Relaxed structures: R-3m RbLuO2(0001) on P42/mnm TiO2(110)

4 cells of RbLuO2(0001) on 2 of TiO2(110), with [1-100] along [001]; the film is strained by +1.4% and −3.6% in the plane and +0.5% along its normal. The learned potential PET-MAD placed the film on the substrate, for up to three pairs of terminations. DFT then relaxed up to 6 Å on each side of the interface, with the rest of the substrate held and the rest of the film rigid, and the same atoms of each slab alone.

The strained slab of R-3m RbLuO2(0001) alone (12 Lu, 24 O and 12 Rb atoms), relaxed in r2SCAN+rVV10:
48
Lattice="5.9148 0 0 0 6.4877 0 0 0 33.6" pbc="T T F"
Rb 4.317 1.603 7.382
Rb 4.317 4.846 7.382
O 5.376 3.225 9.175
O 5.376 6.469 9.175
O 2.534 1.603 9.26
O 2.534 4.847 9.26
Lu 0.55 1.603 10.254
Lu 0.55 4.847 10.254
Lu 3.471 3.225 10.396
Lu 3.471 6.469 10.396
O 1.493 3.225 11.426
O 1.493 6.469 11.426
O 4.51 1.603 11.472
O 4.51 4.847 11.472
Rb 2.539 1.604 13.562
Rb 5.496 3.226 13.562
Rb 2.539 4.848 13.562
Rb 5.496 6.469 13.562
O 0.554 1.605 15.676
O 3.512 3.226 15.676
O 0.554 4.848 15.676
O 3.512 6.47 15.676
Lu 4.51 1.604 16.801
Lu 1.553 3.226 16.801
Lu 4.51 4.848 16.801
Lu 1.553 6.47 16.801
O 2.551 1.604 17.927
O 5.508 3.226 17.927
O 2.551 4.848 17.927
O 5.508 6.47 17.927
Rb 0.567 1.604 20.04
Rb 3.525 3.226 20.04
Rb 0.567 4.848 20.04
Rb 3.525 6.469 20.04
O 4.515 1.602 22.092
O 1.603 3.224 22.129
O 4.515 4.846 22.092
O 1.603 6.467 22.129
Lu 5.543 3.224 23.221
Lu 5.543 6.468 23.221
Lu 2.553 1.602 23.342
Lu 2.553 4.846 23.342
O 0.575 1.602 24.352
O 3.639 3.225 24.423
O 0.575 4.846 24.352
O 3.639 6.469 24.423
Rb 4.683 1.604 26.305
Rb 4.683 4.848 26.305
